Relaxed structures from a DFT study of AlMe3 adsorbed on hydroxylated β-Ga2O3(010), with 5.8 terminal OH and 5.8 bridging OH per nm²

They can include metastable forms and reference structures, such as a clean host or a free molecule. Learned potentials proposed many of the starting structures, and made any amorphous part.

A slab (AlC3Ga48H41O88), relaxed in r2SCAN+rVV10 with the first 64 atoms held:
181
Lattice="11.595 0 0 -2.9132 11.8541 0 0 0 33" pbc="T T F"
H 0.086 2.013 5
H 5.877 2.017 5.003
H 3.481 5.823 5.08
H 9.279 5.826 5.08
H 0.776 6.104 5.14
H 6.575 6.106 5.142
H 3.143 9.469 5.338
H 8.938 9.467 5.337
O 2.661 6.245 5.365
O 8.458 6.245 5.366
O -0.102 5.953 5.536
O 5.697 5.956 5.538
O 2.764 10.25 5.752
O 8.56 10.249 5.751
O -0.211 1.915 5.909
O 5.583 1.913 5.912
H -0.789 7.461 6.334
H 5.008 7.463 6.335
H 4.661 0.448 6.402
H 10.461 0.448 6.402
H -1.98 11.414 6.382
H 3.818 11.414 6.382
H 4.384 3.201 6.571
H 10.173 3.206 6.567
Ga 0.117 4.928 7.009
Ga 5.914 4.929 7.009
Ga 2.827 6.977 6.999
Ga 8.624 6.977 7
O 1.466 0.061 7.066
O 7.263 0.061 7.067
O -1.32 7.886 7.054
O 4.476 7.888 7.054
O 1.3 11.826 7.138
O 7.098 11.827 7.137
O 1.547 3.789 7.156
O 7.344 3.789 7.156
O 4.306 3.982 7.152
O 10.102 3.982 7.155
O 1.374 8.075 7.207
O 7.172 8.075 7.207
Ga 1.709 9.922 7.244
Ga 7.506 9.922 7.244
Ga 1.116 1.959 7.26
Ga 6.912 1.959 7.261
Ga 2.921 4.041 8.534
Ga 8.717 4.042 8.535
Ga 4.236 1.048 8.644
Ga 10.034 1.049 8.644
O 2.686 2.036 8.598
O 8.483 2.036 8.598
O 0.06 5.902 8.586
O 5.857 5.903 8.587
O 2.857 5.961 8.554
O 8.654 5.961 8.554
Ga -0.029 7.827 8.558
Ga 5.768 7.827 8.558
O 0.17 9.835 8.603
O 5.967 9.835 8.604
Ga -1.381 10.825 8.586
Ga 4.416 10.825 8.587
O 2.834 9.941 8.747
O 8.632 9.941 8.747
O 0.025 1.931 8.768
O 5.823 1.93 8.769
O 9.948 3.984 10.048
O -1.291 7.884 10.039
O 4.505 7.88 10.043
O 1.545 3.848 10.134
O 7.337 3.854 10.13
O 4.153 3.983 10.051
Ga -0.032 4.84 10.072
Ga 5.763 4.849 10.085
Ga 2.897 7.004 10.064
Ga 8.698 7.008 10.068
O 1.331 8.015 10.14
O 7.126 8.011 10.14
O 4.278 0.046 10.188
O 10.07 0.049 10.188
Ga 1.33 1.871 10.22
Ga 7.124 1.873 10.216
Ga 1.547 9.991 10.215
Ga 7.346 9.992 10.211
O -1.402 11.815 10.155
O 4.393 11.816 10.153
O 8.571 2.067 11.648
Ga 2.994 4.037 11.571
Ga 8.777 4.054 11.559
O 0.056 5.906 11.573
O 5.839 5.9 11.601
O 2.822 5.958 11.579
O 8.61 5.97 11.587
Ga -0.128 7.823 11.567
Ga 5.671 7.814 11.568
O 0.09 9.806 11.647
O 5.893 9.793 11.646
Ga 4.353 1.053 11.736
Ga 10.15 1.072 11.729
O 0.175 1.921 11.742
O 5.96 1.933 11.74
O 2.781 2.056 11.655
O 8.503 9.938 11.743
Ga -1.481 10.813 11.711
Ga 4.321 10.799 11.696
O 2.705 9.936 11.754
O 4.29 3.999 13.026
O 10.083 4.016 12.998
O -1.421 7.853 13.012
O 4.385 7.859 13.032
Ga 0.081 4.89 13.091
Ga 5.869 4.899 13.141
Ga 2.795 6.976 13.099
Ga 8.596 6.957 13.136
Ga 7.212 1.904 13.226
O 1.633 3.9 13.168
O 7.43 3.925 13.161
O 7.036 7.942 13.178
O 1.244 7.963 13.161
Ga 1.435 9.964 13.241
Ga 7.242 9.972 13.229
O 4.386 11.828 13.224
O 4.284 0.035 13.267
O 10.073 0.041 13.251
Ga 1.425 1.891 13.254
O -1.429 11.826 13.261
Ga 3.192 3.99 14.536
Ga 8.992 4 14.511
Ga -0.328 7.854 14.538
Ga 5.529 7.857 14.53
O 0.041 1.976 14.642
O 2.812 2.152 14.618
O 8.591 2.164 14.602
O 2.774 5.894 14.615
O 0.076 5.959 14.606
O 0.04 9.692 14.588
O 5.828 9.713 14.585
O 5.902 1.962 14.697
O 8.622 5.888 14.671
O 5.811 5.96 14.679
O 8.548 9.889 14.714
Ga 10.026 1.04 14.815
Ga 4.261 1.057 14.835
O 2.751 9.911 14.811
Ga -1.401 10.81 14.813
Ga 4.401 10.846 14.785
H -0.013 2.749 15.232
H -0.385 5.47 15.33
H 3.259 6.355 15.331
H 5.312 5.422 15.371
H 9.157 6.401 15.356
H 6.446 1.679 15.46
H 8.015 10.242 15.461
H 2.198 10.415 15.478
H 3.528 8.484 15.756
O 10.314 4.044 15.863
O 4.193 7.791 15.938
O 4.372 4.197 15.952
O -1.404 7.501 16.005
O 7.384 0.076 16.237
H 7.262 7.609 16.242
O 10.235 0.01 16.282
O 1.514 11.799 16.253
H -1.859 8.243 16.415
O -1.24 11.536 16.444
H 0.634 11.665 16.65
H 0.849 0.083 16.747
H 6.451 11.744 16.693
H 10.012 4.068 16.775
H 4.021 4.388 16.828
H 3.815 11.665 16.896
C 6.902 8.042 17.19
H 7.218 9.091 17.195
Al 4.965 7.866 17.684
H 7.504 7.522 17.947
H 3.178 9.748 18.051
H 5.154 5.317 18.259
H 3.455 5.84 18.321
H 4.79 10.36 18.432
C 4.489 6.143 18.536
C 4.146 9.477 18.496
H 4.546 6.22 19.628
H 3.941 9.323 19.56

A slab (AlC3Ga48H41O88), relaxed in r2SCAN+rVV10 with the first 64 atoms held:
181
Lattice="11.595 0 0 -2.9132 11.8541 0 0 0 33" pbc="T T F"
H 0.086 2.013 5
H 5.877 2.017 5.003
H 3.481 5.823 5.08
H 9.279 5.826 5.08
H 0.776 6.104 5.14
H 6.575 6.106 5.142
H 3.143 9.469 5.338
H 8.938 9.467 5.337
O 2.661 6.245 5.365
O 8.458 6.245 5.366
O -0.102 5.953 5.536
O 5.697 5.956 5.538
O 2.764 10.25 5.752
O 8.56 10.249 5.751
O -0.211 1.915 5.909
O 5.583 1.913 5.912
H -0.789 7.461 6.334
H 5.008 7.463 6.335
H 4.661 0.448 6.402
H 10.461 0.448 6.402
H -1.98 11.414 6.382
H 3.818 11.414 6.382
H 4.384 3.201 6.571
H 10.173 3.206 6.567
Ga 0.117 4.928 7.009
Ga 5.914 4.929 7.009
Ga 2.827 6.977 6.999
Ga 8.624 6.977 7
O 1.466 0.061 7.066
O 7.263 0.061 7.067
O -1.32 7.886 7.054
O 4.476 7.888 7.054
O 1.3 11.826 7.138
O 7.098 11.827 7.137
O 1.547 3.789 7.156
O 7.344 3.789 7.156
O 4.306 3.982 7.152
O 10.102 3.982 7.155
O 1.374 8.075 7.207
O 7.172 8.075 7.207
Ga 1.709 9.922 7.244
Ga 7.506 9.922 7.244
Ga 1.116 1.959 7.26
Ga 6.912 1.959 7.261
Ga 2.921 4.041 8.534
Ga 8.717 4.042 8.535
Ga 4.236 1.048 8.644
Ga 10.034 1.049 8.644
O 2.686 2.036 8.598
O 8.483 2.036 8.598
O 0.06 5.902 8.586
O 5.857 5.903 8.587
O 2.857 5.961 8.554
O 8.654 5.961 8.554
Ga -0.029 7.827 8.558
Ga 5.768 7.827 8.558
O 0.17 9.835 8.603
O 5.967 9.835 8.604
Ga -1.381 10.825 8.586
Ga 4.416 10.825 8.587
O 2.834 9.941 8.747
O 8.632 9.941 8.747
O 0.025 1.931 8.768
O 5.823 1.93 8.769
O 4.152 3.984 10.045
O 9.949 3.979 10.046
O -1.29 7.882 10.04
O 1.543 3.849 10.13
O 7.338 3.856 10.128
Ga -0.035 4.838 10.067
Ga 5.762 4.848 10.077
Ga 2.906 7.002 10.074
Ga 8.692 7.012 10.066
O 4.512 7.879 10.063
O 1.335 8.012 10.14
O 7.125 8.015 10.146
O 4.281 0.042 10.187
O 10.066 0.045 10.186
Ga 1.331 1.865 10.215
Ga 7.124 1.873 10.217
Ga 1.555 9.988 10.215
Ga 7.344 9.986 10.212
O -1.398 11.809 10.156
O 4.392 11.816 10.155
O 2.774 2.053 11.647
Ga 2.981 4.04 11.554
Ga 8.775 4.052 11.555
O 0.062 5.903 11.567
O 5.85 5.906 11.583
O 2.831 5.965 11.597
O 8.62 5.967 11.584
Ga -0.116 7.815 11.56
Ga 5.664 7.821 11.619
Ga 4.353 1.064 11.727
Ga 10.138 1.071 11.723
O 0.164 1.919 11.728
O 5.958 1.941 11.73
O 8.565 2.072 11.651
O 0.099 9.792 11.65
O 5.887 9.799 11.65
O 8.501 9.94 11.745
Ga -1.477 10.801 11.707
Ga 4.321 10.813 11.707
O 2.717 9.921 11.755
O 4.281 3.991 12.993
O 10.083 4.014 12.992
O -1.393 7.844 13.018
O 1.623 3.887 13.149
Ga 0.081 4.889 13.083
Ga 5.854 4.907 13.107
Ga 2.852 6.963 13.14
Ga 8.613 6.965 13.123
O 4.451 7.816 13.131
O 4.275 0.022 13.246
O 7.251 0 13.233
O 10.049 0.048 13.246
Ga 1.391 1.883 13.24
Ga 7.195 1.918 13.244
O 7.42 3.928 13.169
O 1.283 7.945 13.19
O 7.064 7.949 13.193
Ga 1.448 9.951 13.236
Ga 7.227 9.975 13.226
O -1.431 11.821 13.251
Ga 3.184 3.951 14.494
Ga 9 3.999 14.505
Ga -0.281 7.845 14.53
O 0.008 1.97 14.628
O 5.802 1.975 14.627
O 2.757 2.132 14.621
O 8.569 2.176 14.618
O 2.788 5.823 14.642
O 0.087 5.941 14.606
O 0.047 9.695 14.581
O 5.81 9.746 14.551
O 5.804 5.909 14.665
O 8.644 5.891 14.665
Ga 5.639 7.858 14.704
O 8.532 9.932 14.728
Ga 4.202 1.022 14.806
Ga 9.991 1.032 14.816
O 2.736 9.931 14.808
Ga -1.399 10.803 14.8
Ga 4.395 10.861 14.791
H -0.038 2.745 15.216
H 5.75 2.738 15.23
H -0.372 5.458 15.334
H 5.361 5.349 15.357
H 3.233 6.324 15.36
H 9.176 6.385 15.352
H 8.008 10.367 15.446
H 2.194 10.435 15.482
H 3.4 8.518 15.711
H 7.604 8.044 15.752
O 4.484 3.994 15.863
O 10.312 4.048 15.868
O 4.01 7.784 15.935
O -1.334 7.521 16.022
O 10.252 0.003 16.28
O 1.527 11.831 16.262
O -1.219 11.524 16.437
O 4.587 11.721 16.354
H -1.678 8.295 16.476
C 6.898 7.865 16.567
H 0.88 0.1 16.729
H 6.665 0.23 16.673
H 0.655 11.67 16.667
H 6.47 11.718 16.696
H 10.007 4.008 16.778
H 4.202 4.057 16.78
H 7.292 6.963 17.045
H 7.1 8.738 17.205
Al 5.004 7.74 17.481
H 5.537 5.2 17.909
H 4.821 10.232 18.179
H 3.84 5.569 18.277
C 4.865 5.96 18.319
C 4.679 9.26 18.656
H 3.656 9.242 19.049
H 5.103 6.04 19.384
H 5.339 9.218 19.529

A slab (AlC3Ga48H41O88), relaxed in r2SCAN+rVV10 with the first 64 atoms held:
181
Lattice="11.595 0 0 -2.9132 11.8541 0 0 0 33" pbc="T T F"
H 0.086 2.013 5
H 5.877 2.017 5.003
H 3.481 5.823 5.08
H 9.279 5.826 5.08
H 0.776 6.104 5.14
H 6.575 6.106 5.142
H 3.143 9.469 5.338
H 8.938 9.467 5.337
O 2.661 6.245 5.365
O 8.458 6.245 5.366
O -0.102 5.953 5.536
O 5.697 5.956 5.538
O 2.764 10.25 5.752
O 8.56 10.249 5.751
O -0.211 1.915 5.909
O 5.583 1.913 5.912
H -0.789 7.461 6.334
H 5.008 7.463 6.335
H 4.661 0.448 6.402
H 10.461 0.448 6.402
H -1.98 11.414 6.382
H 3.818 11.414 6.382
H 4.384 3.201 6.571
H 10.173 3.206 6.567
Ga 0.117 4.928 7.009
Ga 5.914 4.929 7.009
Ga 2.827 6.977 6.999
Ga 8.624 6.977 7
O 1.466 0.061 7.066
O 7.263 0.061 7.067
O -1.32 7.886 7.054
O 4.476 7.888 7.054
O 1.3 11.826 7.138
O 7.098 11.827 7.137
O 1.547 3.789 7.156
O 7.344 3.789 7.156
O 4.306 3.982 7.152
O 10.102 3.982 7.155
O 1.374 8.075 7.207
O 7.172 8.075 7.207
Ga 1.709 9.922 7.244
Ga 7.506 9.922 7.244
Ga 1.116 1.959 7.26
Ga 6.912 1.959 7.261
Ga 2.921 4.041 8.534
Ga 8.717 4.042 8.535
Ga 4.236 1.048 8.644
Ga 10.034 1.049 8.644
O 2.686 2.036 8.598
O 8.483 2.036 8.598
O 0.06 5.902 8.586
O 5.857 5.903 8.587
O 2.857 5.961 8.554
O 8.654 5.961 8.554
Ga -0.029 7.827 8.558
Ga 5.768 7.827 8.558
O 0.17 9.835 8.603
O 5.967 9.835 8.604
Ga -1.381 10.825 8.586
Ga 4.416 10.825 8.587
O 2.834 9.941 8.747
O 8.632 9.941 8.747
O 0.025 1.931 8.768
O 5.823 1.93 8.769
O 4.152 3.979 10.045
O 9.947 3.982 10.049
O -1.292 7.88 10.04
O 4.503 7.884 10.041
O 1.542 3.845 10.132
O 7.337 3.851 10.133
Ga -0.035 4.838 10.069
Ga 5.762 4.842 10.074
Ga 2.897 7.005 10.068
Ga 8.694 7.005 10.071
O 1.331 8.014 10.14
O 7.126 8.016 10.139
O 4.278 0.045 10.189
O 10.07 0.051 10.19
Ga 1.33 1.866 10.219
Ga 7.125 1.87 10.222
Ga 1.551 9.991 10.217
Ga 7.346 9.996 10.21
O -1.399 11.812 10.157
O 4.394 11.814 10.157
Ga 2.985 4.035 11.556
Ga 8.777 4.048 11.562
O 0.057 5.903 11.57
O 5.843 5.91 11.575
O 2.819 5.956 11.582
O 8.608 5.964 11.589
Ga -0.126 7.818 11.565
Ga 5.669 7.825 11.564
O 0.094 9.795 11.65
O 5.888 9.8 11.648
Ga 4.355 1.056 11.737
Ga 10.145 1.071 11.734
O 0.171 1.921 11.738
O 5.966 1.925 11.742
O 2.779 2.054 11.658
O 8.569 2.069 11.658
O 8.505 9.942 11.741
Ga -1.474 10.808 11.711
Ga 4.319 10.815 11.713
O 2.711 9.933 11.755
O 4.292 4.016 12.995
O 10.083 4.018 12.999
O -1.412 7.844 13.016
O 4.386 7.841 13.036
Ga 0.082 4.891 13.09
Ga 5.872 4.915 13.104
Ga 2.802 6.95 13.12
Ga 8.601 6.954 13.138
O 1.636 3.901 13.161
O 7.421 3.925 13.177
O 1.257 7.945 13.172
O 7.044 7.944 13.164
Ga 1.451 9.947 13.245
Ga 7.248 9.974 13.226
O 4.275 0.017 13.258
O 10.059 0.042 13.256
Ga 1.403 1.887 13.253
Ga 7.201 1.907 13.261
O -1.43 11.822 13.26
O 4.355 11.837 13.254
Ga 3.206 3.965 14.503
Ga 9.008 4.001 14.52
Ga -0.316 7.848 14.541
Ga 5.54 7.869 14.523
O 0.014 1.979 14.627
O 5.808 1.969 14.637
O 2.78 2.146 14.627
O 8.581 2.175 14.621
O 0.1 5.953 14.61
O 5.854 5.979 14.646
O 0.047 9.687 14.588
O 5.837 9.711 14.567
O 2.821 5.856 14.652
O 8.638 5.888 14.676
O 8.554 9.88 14.711
Ga 4.209 1.013 14.824
Ga 10.004 1.03 14.832
O 2.761 9.892 14.801
Ga -1.4 10.8 14.812
Ga 4.41 10.839 14.813
H -0.019 2.741 15.232
H 5.747 2.747 15.223
H 5.399 5.428 15.341
H -0.359 5.462 15.334
H 3.312 6.333 15.355
H 9.178 6.402 15.359
H 8.024 10.238 15.46
H 2.22 10.374 15.487
O 4.546 4.043 15.825
O 10.331 4.05 15.869
H 3.583 8.45 15.851
O -1.388 7.492 16.01
O 4.244 7.742 15.967
O 10.274 0.001 16.287
H 7.318 7.682 16.27
O 1.545 11.807 16.264
H -1.847 8.232 16.421
O -1.223 11.552 16.429
O 4.613 11.677 16.381
H 0.856 0.074 16.738
H 6.69 0.168 16.718
H 0.685 11.65 16.692
H 6.502 11.713 16.72
H 10.031 4.077 16.782
H 4.31 4.158 16.753
C 6.938 8.099 17.218
H 7.132 9.176 17.192
Al 5.041 7.698 17.719
H 5.515 5.119 18.014
H 7.604 7.668 17.976
H 3.769 5.456 18.187
H 4.189 10.075 18.32
C 4.779 5.843 18.381
H 2.957 8.871 18.697
C 4.037 9.065 18.71
H 4.879 5.838 19.473
H 4.323 9.088 19.767

A slab (AlC3Ga48H41O88), relaxed in r2SCAN+rVV10 with the first 64 atoms held:
181
Lattice="11.595 0 0 -2.9132 11.8541 0 0 0 33" pbc="T T F"
H 0.086 2.013 5
H 5.877 2.017 5.003
H 3.481 5.823 5.08
H 9.279 5.826 5.08
H 0.776 6.104 5.14
H 6.575 6.106 5.142
H 3.143 9.469 5.338
H 8.938 9.467 5.337
O 2.661 6.245 5.365
O 8.458 6.245 5.366
O -0.102 5.953 5.536
O 5.697 5.956 5.538
O 2.764 10.25 5.752
O 8.56 10.249 5.751
O -0.211 1.915 5.909
O 5.583 1.913 5.912
H -0.789 7.461 6.334
H 5.008 7.463 6.335
H 4.661 0.448 6.402
H 10.461 0.448 6.402
H -1.98 11.414 6.382
H 3.818 11.414 6.382
H 4.384 3.201 6.571
H 10.173 3.206 6.567
Ga 0.117 4.928 7.009
Ga 5.914 4.929 7.009
Ga 2.827 6.977 6.999
Ga 8.624 6.977 7
O 1.466 0.061 7.066
O 7.263 0.061 7.067
O -1.32 7.886 7.054
O 4.476 7.888 7.054
O 1.3 11.826 7.138
O 7.098 11.827 7.137
O 1.547 3.789 7.156
O 7.344 3.789 7.156
O 4.306 3.982 7.152
O 10.102 3.982 7.155
O 1.374 8.075 7.207
O 7.172 8.075 7.207
Ga 1.709 9.922 7.244
Ga 7.506 9.922 7.244
Ga 1.116 1.959 7.26
Ga 6.912 1.959 7.261
Ga 2.921 4.041 8.534
Ga 8.717 4.042 8.535
Ga 4.236 1.048 8.644
Ga 10.034 1.049 8.644
O 2.686 2.036 8.598
O 8.483 2.036 8.598
O 0.06 5.902 8.586
O 5.857 5.903 8.587
O 2.857 5.961 8.554
O 8.654 5.961 8.554
Ga -0.029 7.827 8.558
Ga 5.768 7.827 8.558
O 0.17 9.835 8.603
O 5.967 9.835 8.604
Ga -1.381 10.825 8.586
Ga 4.416 10.825 8.587
O 2.834 9.941 8.747
O 8.632 9.941 8.747
O 0.025 1.931 8.768
O 5.823 1.93 8.769
O -1.289 7.877 10.042
O 4.512 7.879 10.043
O 1.54 3.851 10.133
O 7.34 3.85 10.135
O 4.148 3.985 10.053
O 9.945 3.981 10.058
Ga -0.038 4.842 10.075
Ga 5.763 4.845 10.081
Ga 2.902 7.009 10.062
Ga 8.699 7.001 10.071
O 1.33 8.011 10.136
O 7.13 8.009 10.137
O 4.273 0.048 10.186
O 10.076 0.049 10.188
Ga 1.325 1.875 10.218
Ga 7.127 1.874 10.217
Ga 1.546 9.991 10.211
Ga 7.346 9.99 10.213
O -1.407 11.82 10.152
O 4.395 11.817 10.155
Ga 8.781 4.049 11.579
Ga 2.979 4.058 11.567
O 0.039 5.888 11.588
O 5.845 5.89 11.595
O 2.806 5.974 11.582
O 8.614 5.963 11.589
Ga -0.12 7.81 11.567
Ga 5.685 7.809 11.569
O 0.09 9.8 11.639
O 5.895 9.8 11.641
Ga 4.352 1.072 11.721
Ga 10.149 1.06 11.733
O 0.162 1.942 11.748
O 5.968 1.932 11.744
O 2.774 2.066 11.652
O 8.575 2.062 11.652
O 2.705 9.937 11.74
O 8.504 9.932 11.745
Ga -1.48 10.804 11.698
Ga 4.321 10.8 11.702
O 4.261 4.03 13.018
O -1.407 7.833 13.018
O 4.389 7.859 13.01
O 10.062 4.012 13.059
Ga 0.058 4.868 13.113
Ga 5.863 4.881 13.13
Ga 2.8 7.002 13.1
Ga 8.588 6.97 13.127
O 4.282 0.045 13.244
Ga 1.427 1.892 13.232
Ga 7.231 1.878 13.234
O 1.634 3.911 13.178
O 7.43 3.913 13.177
O 7.032 7.946 13.159
O 1.238 7.975 13.156
Ga 1.434 9.973 13.226
Ga 7.235 9.964 13.233
O -1.415 11.825 13.234
O 4.38 11.812 13.246
O 10.087 0.042 13.261
Ga 3.187 3.99 14.542
Ga 5.484 7.848 14.542
Ga -0.322 7.872 14.534
O 5.844 2.01 14.633
O 2.805 2.146 14.619
O 8.61 2.146 14.59
Ga 8.929 4.008 14.557
O 5.853 5.945 14.649
O 0.029 9.718 14.591
O 5.84 9.692 14.586
O 0.094 1.995 14.695
O 0.148 5.933 14.65
O 2.741 5.948 14.662
O 8.65 5.92 14.656
O 2.732 9.907 14.728
O 8.54 9.884 14.736
Ga 4.25 1.034 14.807
Ga 10.056 1.056 14.828
Ga -1.423 10.821 14.794
Ga 4.395 10.8 14.803
H 1.1 5.905 14.916
H 5.349 5.487 15.375
H 3.286 6.442 15.358
H 9.156 6.42 15.365
H 7.992 10.295 15.449
H 0.626 1.81 15.489
H 6.27 2.226 15.486
H 2.199 10.301 15.456
O 4.2 4.349 16.025
O -1.346 7.503 16.014
O 4.346 7.546 15.97
H -1.047 4.784 16.136
O 9.899 4.065 16.177
O 4.445 0.022 16.289
H 6.861 3.856 16.335
O -1.339 11.776 16.325
O 7.337 11.823 16.259
H 4.02 8.316 16.442
O 4.534 11.584 16.413
H -1.709 8.239 16.513
H 4.531 3.623 16.562
H 6.48 11.719 16.708
H 0.667 11.766 16.719
H -2.189 11.769 16.788
H 3.674 11.82 16.784
H 7.323 2.21 16.925
C 7.222 3.267 17.193
H 8.233 6.448 17.832
Al 8.986 3.962 17.858
H 6.456 3.362 17.97
H 10.181 1.724 18.388
C 8.854 5.828 18.49
H 9.823 6.33 18.583
C 10.055 2.682 18.904
H -0.535 3.064 19.112
H 8.387 5.867 19.481
H 9.607 2.456 19.877

A slab (AlC3Ga48H41O88), relaxed in r2SCAN+rVV10 with the first 64 atoms held:
181
Lattice="11.595 0 0 -2.9132 11.8541 0 0 0 33" pbc="T T F"
H 0.086 2.013 5
H 5.877 2.017 5.003
H 3.481 5.823 5.08
H 9.279 5.826 5.08
H 0.776 6.104 5.14
H 6.575 6.106 5.142
H 3.143 9.469 5.338
H 8.938 9.467 5.337
O 2.661 6.245 5.365
O 8.458 6.245 5.366
O -0.102 5.953 5.536
O 5.697 5.956 5.538
O 2.764 10.25 5.752
O 8.56 10.249 5.751
O -0.211 1.915 5.909
O 5.583 1.913 5.912
H -0.789 7.461 6.334
H 5.008 7.463 6.335
H 4.661 0.448 6.402
H 10.461 0.448 6.402
H -1.98 11.414 6.382
H 3.818 11.414 6.382
H 4.384 3.201 6.571
H 10.173 3.206 6.567
Ga 0.117 4.928 7.009
Ga 5.914 4.929 7.009
Ga 2.827 6.977 6.999
Ga 8.624 6.977 7
O 1.466 0.061 7.066
O 7.263 0.061 7.067
O -1.32 7.886 7.054
O 4.476 7.888 7.054
O 1.3 11.826 7.138
O 7.098 11.827 7.137
O 1.547 3.789 7.156
O 7.344 3.789 7.156
O 4.306 3.982 7.152
O 10.102 3.982 7.155
O 1.374 8.075 7.207
O 7.172 8.075 7.207
Ga 1.709 9.922 7.244
Ga 7.506 9.922 7.244
Ga 1.116 1.959 7.26
Ga 6.912 1.959 7.261
Ga 2.921 4.041 8.534
Ga 8.717 4.042 8.535
Ga 4.236 1.048 8.644
Ga 10.034 1.049 8.644
O 2.686 2.036 8.598
O 8.483 2.036 8.598
O 0.06 5.902 8.586
O 5.857 5.903 8.587
O 2.857 5.961 8.554
O 8.654 5.961 8.554
Ga -0.029 7.827 8.558
Ga 5.768 7.827 8.558
O 0.17 9.835 8.603
O 5.967 9.835 8.604
Ga -1.381 10.825 8.586
Ga 4.416 10.825 8.587
O 2.834 9.941 8.747
O 8.632 9.941 8.747
O 0.025 1.931 8.768
O 5.823 1.93 8.769
O 4.144 3.975 10.047
O -1.288 7.865 10.038
O 4.506 7.88 10.038
O 1.532 3.852 10.129
O 9.92 3.981 10.107
Ga -0.056 4.836 10.081
Ga 5.761 4.83 10.068
Ga 2.902 6.998 10.071
Ga 8.697 6.987 10.078
O 1.332 8.003 10.129
O 7.13 8.008 10.133
O 4.406 11.841 10.139
O 4.276 0.056 10.184
O 10.069 0.053 10.188
Ga 1.322 1.876 10.222
Ga 7.122 1.894 10.228
O 7.34 3.847 10.158
Ga 1.544 9.998 10.196
Ga 7.344 9.992 10.2
O -1.407 11.823 10.15
Ga -0.095 7.801 11.549
Ga 2.964 4.045 11.555
O 0.002 5.862 11.609
O 5.839 5.888 11.572
O 2.802 5.955 11.587
O 8.612 5.975 11.619
Ga 5.675 7.811 11.557
O 0.113 9.817 11.605
O 5.886 9.814 11.631
Ga 4.343 1.082 11.718
Ga 10.148 1.067 11.729
O 5.963 1.927 11.746
O 0.151 1.952 11.744
O 2.758 2.064 11.661
O 8.57 2.057 11.734
Ga 8.777 4.049 11.687
O 2.73 9.947 11.708
O 8.512 9.938 11.714
Ga -1.467 10.803 11.693
Ga 4.328 10.834 11.677
O 4.262 4.005 12.998
O 4.387 7.852 13.012
O -1.36 7.957 12.978
Ga -0.013 4.853 13.146
Ga 5.872 4.86 13.081
Ga 2.808 6.95 13.133
Ga 8.646 7.081 13.089
O 1.279 7.963 13.101
O 7.029 7.971 13.109
O 4.281 0.028 13.225
O 10.061 0.017 13.241
O 1.59 3.901 13.195
O 7.405 3.856 13.235
O 9.951 4.024 13.239
Ga 1.463 9.957 13.168
Ga 7.251 9.953 13.194
O -1.449 11.825 13.243
O 4.354 11.841 13.241
Ga 1.382 1.896 13.269
Ga 7.189 1.914 13.284
Ga 3.157 3.991 14.501
Ga 5.522 7.839 14.506
Ga -0.239 7.883 14.498
O 0.11 9.726 14.539
O 0.004 1.974 14.649
O 2.774 2.139 14.638
O 0.175 6.025 14.568
O 5.953 5.963 14.575
O 5.858 9.696 14.595
O 8.594 9.784 14.64
O 5.791 1.973 14.669
O 2.873 5.896 14.671
O 8.833 6.189 14.656
O 2.776 9.827 14.693
Ga 4.396 10.755 14.719
Ga 4.19 0.991 14.796
Ga 10.076 0.951 14.828
Ga -1.388 10.754 14.755
Ga 8.926 4.239 14.914
O 8.473 1.882 14.996
H 5.594 2.824 15.129
H -0.166 2.829 15.15
H -0.197 5.521 15.337
H 5.517 5.499 15.323
H 3.429 6.376 15.35
H 9.286 6.734 15.36
H 2.203 10.24 15.383
H 8.073 10.155 15.398
O -0.918 4.071 15.812
O 4.515 4.055 15.806
O 4.498 7.5 16.018
O -1.153 7.655 16.096
O 7.516 11.581 16.134
O 1.549 11.732 16.21
O 4.251 11.663 16.335
H 6.76 4.141 16.443
H 4.079 8.265 16.419
O -1.165 11.439 16.406
C 7.805 4.42 16.531
H -1.376 8.466 16.563
H 0.686 11.553 16.63
H 3.292 11.66 16.577
H 0.942 0.03 16.694
Al 7.727 1.555 16.708
H 4.312 3.858 16.725
H 10.559 3.996 16.764
H 7.831 5.487 16.753
H 7.019 11.723 16.945
H 5.169 2.044 17.371
H 8.228 3.907 17.395
H 10.251 1.891 17.676
C 6.16 2.04 17.825
C 9.248 1.607 18.007
H 6.294 2.977 18.369
H 9.361 0.673 18.576
H 6.119 1.249 18.587
H 8.952 2.34 18.766
